Relaxed structures from a DFT study of Ir substituting for Al at the asymmetric 52.2° grain boundary (3 -4 0)/(2 -11 10) (Σ75) in CsCl-type IrAl

They can include metastable forms and reference structures, such as a clean host or a free molecule. Learned potentials proposed many of the starting structures, and made any amorphous part.

A form of the boundary (Al145Ir177), relaxed in r2SCAN:
322
Lattice="8.9808 0 -0.0037 -2.9936 14.968 0.0082 -2.138 -6.7039 32.9383" pbc="T T T"
Ir 4.49 0 0
Ir 7.468 0.019 0.001
Al -0.003 12.885 0.316
Al 2.977 12.887 0.311
Al 5.987 12.884 0.319
Ir -1.504 10.779 0.602
Ir 1.482 10.782 0.592
Ir 4.485 10.782 0.599
Al -0.015 8.676 0.881
Al 2.988 8.675 0.883
Al 5.99 8.677 0.885
Ir 1.496 6.584 1.185
Ir 4.498 6.582 1.19
Ir 7.486 6.584 1.198
Al 0.007 4.487 1.492
Al 3.005 4.486 1.495
Al 5.999 4.485 1.498
Ir 1.507 2.383 1.763
Ir 4.501 2.387 1.778
Ir 7.492 2.389 1.77
Al 0.013 0.298 2.127
Al 5.979 0.302 2.146
Al 2.996 0.295 2.153
Ir -1.496 13.168 2.407
Ir 1.484 13.179 2.396
Ir 4.481 13.179 2.379
Al -0.021 11.079 2.714
Al 2.971 11.079 2.669
Al 5.989 11.074 2.714
Ir 1.469 8.965 2.932
Ir 4.493 8.959 2.942
Ir -1.506 8.961 2.971
Al 0 6.87 3.336
Al 3.002 6.856 3.302
Al 5.99 6.872 3.348
Ir 1.506 4.785 3.529
Ir 4.517 4.781 3.55
Ir 7.496 4.787 3.56
Al 0.019 2.677 3.851
Al 3.008 2.669 3.864
Al 6.032 2.679 3.89
Ir 1.5 0.598 4.227
Ir 4.499 0.609 4.228
Ir 7.508 0.61 4.196
Al -3.041 13.473 4.487
Al 3.008 13.491 4.53
Al 0 13.498 4.631
Ir 1.483 11.37 4.719
Ir 4.444 11.36 4.709
Ir -1.519 11.351 4.795
Al 2.948 9.226 4.93
Al 5.998 9.243 5.095
Al -0.077 9.267 5.099
Ir 1.498 7.149 5.328
Ir 4.495 7.142 5.364
Ir -1.496 7.163 5.411
Al 0.045 5.103 5.72
Al 3.016 5.111 5.693
Al 6.014 5.07 5.718
Ir 1.513 3.047 5.834
Ir 4.523 2.969 5.863
Ir 7.591 2.976 5.939
Al 6.049 0.94 6.421
Ir 1.309 -1.328 6.539
Ir 7.504 -1.156 6.583
Ir 4.612 -1.129 6.579
Al 0.1 0.917 6.642
Ir 2.853 0.896 6.741
Al 5.804 11.551 6.819
Ir 1.535 9.429 6.945
Ir 4.321 9.452 6.935
Al 2.902 11.699 6.974
Ir 0.161 11.751 7.078
Ir -1.558 9.502 7.218
Ir 1.588 5.297 7.747
Ir -1.411 5.385 7.739
Al 0.278 7.438 7.714
Al 5.891 7.387 7.734
Ir 4.498 5.256 7.764
Al 3.022 3.116 7.883
Al 6.171 3.292 7.924
Ir 0.25 2.883 8.304
Ir 3.109 7.569 8.421
Al 2.691 -0.928 8.625
Ir 4.707 0.845 8.683
Ir -1.843 12.027 8.818
Ir 4.436 12.245 8.932
Ir 0.123 -0.407 9.048
Al 5.37 9.835 9.018
Al 0.095 10.4 9.041
Al 6.674 -0.377 9.092
Ir 2.643 10.217 9.135
Ir 1.733 12.85 9.223
Ir 2.031 1.339 9.424
Ir -1.24 7.539 9.635
Ir 7.229 2.147 9.848
Ir 4.612 3.144 9.78
Al -0.328 4.66 9.981
Ir 2.091 3.903 10.113
Ir 6.238 5.205 10.234
Al 3.704 5.812 10.181
Ir 1.25 6.563 10.457
Ir 5.333 7.81 10.714
Ir -1.958 9.934 10.686
Al 2.933 8.461 10.78
Ir 0.506 9.161 11.032
Al -3.003 12.685 11.05
Ir 4.419 10.615 11.209
Al 1.944 11.287 11.226
Ir -0.444 12.062 11.241
Al 3.978 -0.771 11.25
Ir 6.436 -1.627 11.432
Ir 1.445 -0.177 11.537
Al -1.018 0.449 11.508
Ir 5.414 1.223 11.697
Al 2.934 1.97 11.726
Ir 0.35 2.649 11.896
Al 6.838 3.399 11.981
Ir 4.347 4.123 12.254
Al 1.823 4.823 12.328
Ir -0.651 5.473 12.42
Al 5.887 6.166 12.531
Ir 3.388 6.834 12.687
Al 0.903 7.488 12.778
Ir -1.568 8.23 12.824
Al 4.938 8.917 12.95
Ir 2.435 9.607 13.127
Al -0.074 10.355 13.115
Ir -2.543 11.025 13.202
Ir 4.426 -2.525 13.448
Al 1.934 -1.838 13.42
Al 3.931 11.734 13.351
Ir -0.555 -1.155 13.541
Al 5.914 -0.436 13.593
Ir 3.412 0.259 13.719
Al 0.915 0.962 13.74
Ir -1.588 1.646 13.921
Al 4.902 2.335 13.984
Ir 2.397 3.05 14.147
Al -0.108 3.732 14.177
Ir 6.383 4.438 14.399
Al 3.893 5.136 14.527
Ir 1.395 5.833 14.644
Al -1.106 6.543 14.701
Ir 5.393 7.227 14.856
Al 2.91 7.92 14.951
Ir 0.417 8.619 15.049
Al -2.067 9.319 15.064
Ir 4.419 10.019 15.245
Al 1.921 10.73 15.309
Al -0.067 -2.848 15.438
Ir -0.572 11.423 15.391
Ir 6.411 -2.133 15.583
Al 3.916 -1.427 15.644
Ir 1.424 -0.74 15.715
Al -1.071 -0.046 15.788
Ir 5.418 0.656 15.923
Al 2.927 1.348 15.992
Ir 0.427 2.051 16.103
Al -2.07 2.745 16.223
Ir 4.413 3.44 16.372
Al 1.918 4.14 16.47
Ir -0.577 4.839 16.568
Al 5.905 5.535 16.717
Ir 3.408 6.229 16.837
Al 0.908 6.931 16.949
Ir -1.583 7.624 17.017
Al 4.906 8.326 17.153
Ir 2.412 9.019 17.225
Al -0.08 9.706 17.297
Ir -2.576 10.412 17.358
Ir 4.407 -3.144 17.549
Al 3.903 11.127 17.503
Al 1.915 -2.451 17.631
Ir -0.583 -1.739 17.696
Al 5.902 -1.039 17.877
Ir 3.419 -0.34 17.892
Al 0.925 0.359 17.99
Ir -1.557 1.052 18.085
Al 4.941 1.737 18.239
Ir 2.44 2.446 18.297
Al -0.058 3.143 18.413
Ir -2.547 3.841 18.542
Al 3.943 4.547 18.763
Ir 1.439 5.229 18.794
Al -1.067 5.945 18.957
Ir 5.423 6.634 19.02
Al 2.92 7.318 19.2
Ir 0.423 8.021 19.222
Al -2.079 8.716 19.348
Ir 4.391 9.435 19.4
Al 1.901 10.118 19.521
Ir -0.591 10.804 19.493
Al -0.096 -3.455 19.589
Ir 6.378 -2.745 19.739
Al 3.909 -2.075 19.825
Ir 1.401 -1.328 19.813
Al -1.102 -0.637 19.991
Ir 5.404 0.049 20.116
Al 2.933 0.791 20.163
Ir 0.447 1.446 20.253
Al -2.052 2.113 20.409
Ir 4.486 2.806 20.521
Al 2.013 3.456 20.612
Ir -0.512 4.157 20.686
Al -3.003 4.88 20.96
Ir 3.486 5.63 21.044
Al 0.902 6.31 21.215
Ir -1.579 7.056 21.244
Al 4.853 7.83 21.432
Ir 2.39 8.456 21.404
Ir -2.601 9.906 21.509
Ir 4.28 -3.783 21.7
Al 1.891 -3.007 21.714
Ir -0.583 -2.336 21.732
Al -0.142 9.05 21.69
Al 6.839 -4.406 21.89
Ir 3.33 -0.882 21.909
Al 0.903 -0.182 22.16
Ir -1.497 0.469 22.227
Ir 5.793 -1.655 22.254
Ir 2.586 1.717 22.484
Ir -2.403 3.075 22.707
Al 0.132 2.468 22.759
Ir 1.744 4.377 22.828
Al 4.163 3.619 22.959
Ir -3.394 6.133 23.092
Ir -0.776 5.135 23.16
Ir 5.076 0.741 23.305
Ir 1.805 6.941 23.517
Ir 2.102 -4.57 23.717
Ir 1.193 -1.937 23.806
Al -2.838 8.656 23.848
Al 3.74 -2.12 23.899
Al -1.535 -1.556 23.922
Ir 3.713 8.686 23.893
Ir -0.601 -3.965 24.009
Ir 5.678 -3.747 24.122
Ir -0.872 7.435 24.258
Al 1.144 9.207 24.315
Ir 0.726 0.71 24.52
Ir 3.585 5.396 24.636
Al -2.336 4.987 25.017
Al 0.814 5.163 25.057
Al 3.558 0.841 25.227
Al -2.056 0.892 25.206
Ir 5.246 2.894 25.202
Ir -0.663 3.023 25.176
Ir 2.247 2.982 25.193
Ir 5.394 -1.223 25.723
Ir 3.674 -3.472 25.862
Al 0.933 -3.419 25.966
Ir -0.485 -1.173 26.005
Ir 2.301 -1.15 25.996
Al -1.968 -3.271 26.122
Ir 0.982 7.383 26.199
Al 3.735 7.362 26.298
Ir 5.52 -5.361 26.394
Ir -3.669 9.435 26.357
Ir -0.776 9.408 26.362
Al -2.214 7.339 26.52
Ir -3.756 5.303 27.002
Ir 2.323 5.233 27.107
Ir -0.688 5.311 27.077
Al -2.179 3.209 27.222
Al 0.82 3.168 27.247
Al 3.791 3.176 27.221
Ir 5.332 1.117 27.53
Ir -0.66 1.138 27.577
Ir 2.337 1.13 27.613
Al -2.162 -0.964 27.846
Al 3.913 -0.988 27.841
Al 0.888 -0.947 28.01
Ir 5.355 -3.072 28.145
Ir -0.609 -3.08 28.231
Ir 2.352 -3.091 28.221
Al 3.836 -5.219 28.31
Al 0.827 -5.212 28.411
Al 6.876 -5.193 28.453
Ir -3.673 7.669 28.745
Ir -0.663 7.67 28.713
Ir 2.335 7.682 28.713
Al -2.197 5.6 29.051
Al 0.827 5.61 29.076
Al 3.817 5.603 29.089
Ir -3.661 3.492 29.38
Ir -0.682 3.499 29.39
Ir 2.33 3.494 29.411
Al -2.155 1.407 29.593
Al 0.833 1.423 29.639
Al 3.835 1.409 29.604
Ir -0.657 -0.68 29.998
Ir 2.366 -0.686 30.009
Ir 5.341 -0.681 29.97
Al -2.154 -2.794 30.226
Al 3.856 -2.8 30.226
Al 0.864 -2.8 30.271
Ir 2.351 -4.9 30.544
Ir 5.331 -4.889 30.534
Ir -0.645 -4.9 30.561
Al -2.144 7.978 30.795
Al 0.84 7.984 30.787
Al 3.822 7.982 30.813
Ir -3.657 5.89 31.171
Ir -0.665 5.892 31.162
Ir 2.329 5.897 31.178
Al -2.164 3.794 31.442
Al 0.831 3.793 31.446
Al 3.829 3.792 31.449
Ir -3.65 1.695 31.742
Ir -0.663 1.698 31.751
Ir 2.34 1.696 31.755
Al -2.154 -0.397 32.056
Al 0.847 -0.396 32.058
Al 3.85 -0.397 32.06
Ir -0.649 -2.503 32.342
Ir 2.353 -2.503 32.349
Ir 5.34 -2.5 32.339
Al -2.151 -4.605 32.622
Al 0.858 -4.608 32.63
Al 3.838 -4.606 32.624
Ir -3.632 8.26 32.94

A form of the boundary (Al145Ir177), relaxed in r2SCAN:
322
Lattice="8.9808 0 -0.0039 -2.9936 14.968 0.0137 -2.123 -6.7882 32.9395" pbc="T T T"
Ir 4.49 0 0
Ir 7.467 0.031 0.002
Al -0.004 12.892 0.305
Al 2.978 12.893 0.3
Al 5.98 12.893 0.306
Ir -1.507 10.784 0.589
Ir 1.484 10.783 0.585
Ir 4.479 10.783 0.587
Al -0.014 8.678 0.876
Al 2.989 8.677 0.877
Al 5.987 8.677 0.877
Ir 1.499 6.586 1.189
Ir 4.499 6.58 1.192
Ir 7.487 6.582 1.196
Al 0.012 4.483 1.5
Al 3.008 4.483 1.502
Al 6 4.485 1.508
Ir 1.512 2.379 1.775
Ir 4.504 2.391 1.789
Ir 7.493 2.387 1.778
Al -0.002 0.3 2.156
Al 3.005 0.302 2.182
Al 5.98 0.305 2.175
Ir -1.503 13.167 2.395
Ir 1.486 13.173 2.391
Ir 4.474 13.177 2.378
Al -0.019 11.077 2.684
Al 2.972 11.082 2.672
Al 5.973 11.073 2.684
Ir -1.509 8.961 2.95
Ir 1.476 8.973 2.931
Ir 4.487 8.961 2.937
Al 0.004 6.866 3.321
Al 3.007 6.857 3.297
Al 5.986 6.871 3.343
Ir 1.517 4.778 3.535
Ir 4.51 4.785 3.56
Ir 7.506 4.791 3.553
Al 0.033 2.661 3.856
Al 3.018 2.659 3.897
Al 6.02 2.663 3.897
Ir 1.494 0.595 4.249
Ir 4.497 0.608 4.276
Ir 7.486 0.608 4.253
Al -3.031 13.477 4.477
Al -0.004 13.503 4.546
Al 2.981 13.496 4.533
Ir -1.524 11.322 4.74
Ir 1.46 11.373 4.725
Ir 4.456 11.351 4.702
Al 2.967 9.236 4.946
Al -0.053 9.24 5.046
Al 5.979 9.24 5.072
Ir 1.507 7.155 5.312
Ir -1.495 7.172 5.381
Ir 4.481 7.161 5.379
Al 0.071 5.116 5.715
Al 3.034 5.087 5.706
Al 6.019 5.082 5.704
Ir 1.511 3.033 5.863
Ir 4.544 2.98 5.881
Ir 7.602 3.034 5.87
Ir 1.41 -1.32 6.495
Ir 7.484 -1.277 6.537
Ir 4.507 -1.186 6.563
Al -0.018 0.87 6.789
Ir 2.842 0.908 6.81
Al 5.892 11.577 6.802
Ir 6.129 1.004 6.923
Ir 1.518 9.47 6.932
Al 0.02 11.692 6.879
Al 2.875 11.689 6.943
Ir 4.35 9.521 6.973
Ir -1.516 9.482 7.143
Ir 1.627 5.294 7.749
Ir -1.386 5.437 7.714
Al 0.346 7.429 7.703
Al 5.897 7.395 7.652
Ir 4.541 5.264 7.784
Al 3.083 3.064 7.946
Al 6.281 3.345 7.935
Ir 0.152 2.993 8.238
Ir 3.119 7.554 8.406
Al 2.533 -0.91 8.712
Al 6.416 -0.654 8.827
Ir -1.702 11.906 8.808
Ir 4.442 12.013 8.85
Al 5.504 9.717 9.031
Al 0.086 10.207 9.016
Ir 4.436 0.78 9.067
Ir 2.602 10.127 9.164
Ir 1.542 12.695 9.211
Ir -0.096 -0.647 9.287
Ir 1.723 1.288 9.387
Ir 7.083 1.67 9.566
Ir -1.228 7.633 9.565
Ir 4.752 3.221 9.788
Al -0.307 4.715 9.962
Ir 2.069 3.838 10.076
Ir 6.278 5.332 10.2
Al 3.694 5.766 10.171
Ir 1.275 6.556 10.454
Ir 5.365 7.796 10.769
Al 2.965 8.415 10.806
Ir -1.928 9.916 10.765
Ir 0.524 9.12 11.086
Al -2.972 12.552 11.085
Al 3.982 -0.809 11.232
Ir 4.428 10.547 11.204
Al 1.958 11.233 11.245
Ir -0.438 12.017 11.306
Ir 6.459 -1.683 11.387
Al -1.031 0.405 11.516
Ir 1.437 -0.217 11.564
Al 2.93 1.903 11.6
Ir 5.419 1.207 11.696
Ir 0.305 2.593 11.834
Al 6.831 3.349 11.788
Ir 4.332 4.079 12.253
Al 1.821 4.773 12.305
Ir -0.65 5.427 12.407
Al 5.893 6.115 12.557
Ir 3.398 6.786 12.697
Al 0.909 7.432 12.798
Ir -1.553 8.187 12.861
Al 4.947 8.881 12.983
Ir 2.449 9.563 13.148
Al -0.059 10.312 13.158
Ir -2.533 10.991 13.238
Al 3.94 11.693 13.338
Ir 4.45 -2.551 13.44
Al 1.946 -1.862 13.444
Ir -0.556 -1.196 13.543
Al 5.927 -0.472 13.569
Ir 3.425 0.242 13.708
Al 0.913 0.941 13.731
Ir -1.592 1.62 13.899
Al 4.908 2.313 13.983
Ir 2.397 3.015 14.131
Al -0.109 3.689 14.152
Ir 6.392 4.397 14.388
Al 3.903 5.095 14.531
Ir 1.401 5.784 14.645
Al -1.095 6.495 14.711
Ir 5.401 7.184 14.871
Al 2.921 7.872 14.963
Ir 0.432 8.575 15.071
Al -2.055 9.275 15.091
Ir 4.429 9.978 15.257
Al 1.934 10.694 15.314
Ir -0.558 11.392 15.402
Al -0.066 -2.883 15.452
Ir 6.415 -2.167 15.576
Al 3.923 -1.452 15.631
Ir 1.424 -0.768 15.71
Al -1.072 -0.071 15.772
Ir 5.422 0.629 15.912
Al 2.929 1.321 15.982
Ir 0.43 2.022 16.093
Al -2.065 2.715 16.222
Ir 4.42 3.407 16.373
Al 1.925 4.104 16.472
Ir -0.57 4.8 16.571
Al 5.915 5.492 16.722
Ir 3.419 6.185 16.851
Al 0.921 6.886 16.962
Ir -1.572 7.578 17.032
Al 4.922 8.278 17.172
Ir 2.426 8.975 17.235
Al -0.073 9.659 17.313
Ir -2.565 10.374 17.369
Ir 4.408 -3.185 17.542
Al 3.916 11.09 17.492
Al 1.916 -2.487 17.63
Ir -0.58 -1.771 17.687
Al 5.905 -1.068 17.853
Ir 3.418 -0.368 17.874
Al 0.929 0.335 17.981
Ir -1.551 1.023 18.073
Al 4.945 1.712 18.233
Ir 2.449 2.423 18.299
Al -0.053 3.112 18.414
Ir -2.542 3.81 18.557
Al 3.959 4.518 18.792
Ir 1.453 5.192 18.813
Al -1.058 5.894 18.961
Ir 5.442 6.587 19.046
Al 2.937 7.266 19.213
Ir 0.425 7.965 19.237
Al -2.077 8.679 19.376
Ir 4.406 9.403 19.402
Al 1.904 10.069 19.5
Ir -0.6 10.758 19.504
Al -0.09 -3.486 19.606
Ir 6.382 -2.784 19.706
Al 3.909 -2.105 19.787
Ir 1.401 -1.356 19.796
Al -1.098 -0.674 19.961
Ir 5.403 0.02 20.083
Al 2.941 0.775 20.146
Ir 0.452 1.421 20.248
Al -2.044 2.092 20.387
Ir 4.5 2.78 20.537
Al 2.029 3.434 20.639
Ir -0.482 4.128 20.691
Ir 3.545 5.614 21.11
Al -2.981 4.858 21.156
Ir -1.569 7 21.248
Al 0.92 6.304 21.345
Al 4.881 7.802 21.428
Ir 2.413 8.424 21.38
Ir 4.288 -3.81 21.638
Ir -2.609 9.89 21.557
Al 1.892 -3.026 21.699
Ir -0.578 -2.34 21.74
Al -0.132 9.017 21.712
Al 6.822 -4.345 21.859
Ir 3.326 -0.913 21.858
Al 0.885 -0.208 22.138
Ir 5.778 -1.709 22.179
Ir -1.516 0.411 22.175
Ir 2.575 1.651 22.491
Ir -2.429 2.875 22.745
Al 0.156 2.441 22.773
Ir 1.781 4.369 22.868
Al 4.157 3.492 22.982
Ir -0.902 4.986 23.156
Ir 5.077 0.574 23.379
Ir -3.233 6.537 23.378
Ir 2.127 6.919 23.557
Ir 2.307 -4.488 23.733
Ir 3.946 8.854 23.657
Ir 1.248 -1.92 23.78
Al 3.764 -2 23.928
Al -1.654 -1.51 23.913
Ir -0.586 7.428 23.877
Ir -0.592 -3.806 24.094
Ir 5.551 -3.699 24.136
Al -2.566 8.862 24.117
Al 1.317 9.118 24.232
Ir 0.731 0.653 24.539
Ir 3.697 5.214 24.707
Al -2.431 4.862 25.009
Al 0.766 5.143 24.998
Al 3.504 0.778 25.242
Ir 5.236 2.77 25.23
Ir -0.692 2.943 25.16
Ir 2.223 2.913 25.196
Al -2.047 0.812 25.292
Ir 5.366 -1.275 25.801
Al 0.974 -3.482 26.001
Ir -0.5 -1.314 25.972
Ir 2.331 -1.263 26.012
Ir -2.279 7.203 26.021
Al 3.83 -3.484 26.065
Al -2.042 -3.37 26.142
Ir 1.008 7.299 26.134
Al 3.868 7.338 26.155
Ir 5.433 -5.441 26.435
Ir -0.657 9.393 26.381
Ir -3.634 9.484 26.407
Ir -3.752 5.173 27.074
Ir -0.694 5.227 27.064
Ir 2.339 5.174 27.081
Al -2.169 3.125 27.24
Al 0.816 3.12 27.238
Al 3.779 3.091 27.229
Ir -0.632 1.046 27.565
Ir 5.345 1.035 27.564
Ir 2.343 1.052 27.632
Al -2.129 -1.033 27.873
Al 3.903 -1.033 27.898
Al 0.883 -1.028 27.998
Ir 2.389 -3.166 28.22
Ir -0.606 -3.144 28.242
Ir 5.374 -3.115 28.204
Al 0.868 -5.289 28.411
Al 3.854 -5.296 28.398
Al 6.881 -5.27 28.467
Ir -3.637 7.599 28.692
Ir -0.647 7.599 28.668
Ir 2.356 7.612 28.696
Al -2.17 5.544 29.047
Al 0.832 5.548 29.047
Al 3.817 5.546 29.088
Ir -3.656 3.416 29.392
Ir -0.66 3.422 29.384
Ir 2.333 3.429 29.409
Al -2.136 1.336 29.601
Al 0.843 1.35 29.647
Al 3.845 1.341 29.623
Ir -0.638 -0.754 30.007
Ir 2.373 -0.766 30.013
Ir 5.359 -0.754 29.994
Al -2.124 -2.866 30.261
Al 0.878 -2.875 30.272
Al 3.869 -2.87 30.26
Ir 5.353 -4.96 30.549
Ir -0.624 -4.97 30.566
Ir 2.364 -4.966 30.553
Al -2.13 7.903 30.769
Al 0.845 7.905 30.762
Al 3.852 7.907 30.788
Ir -3.643 5.82 31.166
Ir -0.654 5.816 31.156
Ir 2.338 5.828 31.169
Al -2.15 3.722 31.436
Al 0.842 3.725 31.442
Al 3.838 3.724 31.445
Ir -3.637 1.625 31.748
Ir -0.649 1.627 31.752
Ir 2.351 1.621 31.755
Al -2.137 -0.469 32.067
Al 0.861 -0.47 32.067
Al 3.864 -0.471 32.068
Ir -0.63 -2.576 32.357
Ir 2.366 -2.576 32.359
Ir 5.357 -2.577 32.356
Al -2.13 -4.686 32.638
Al 0.872 -4.686 32.644
Al 3.853 -4.684 32.639
Ir -3.617 8.176 32.942
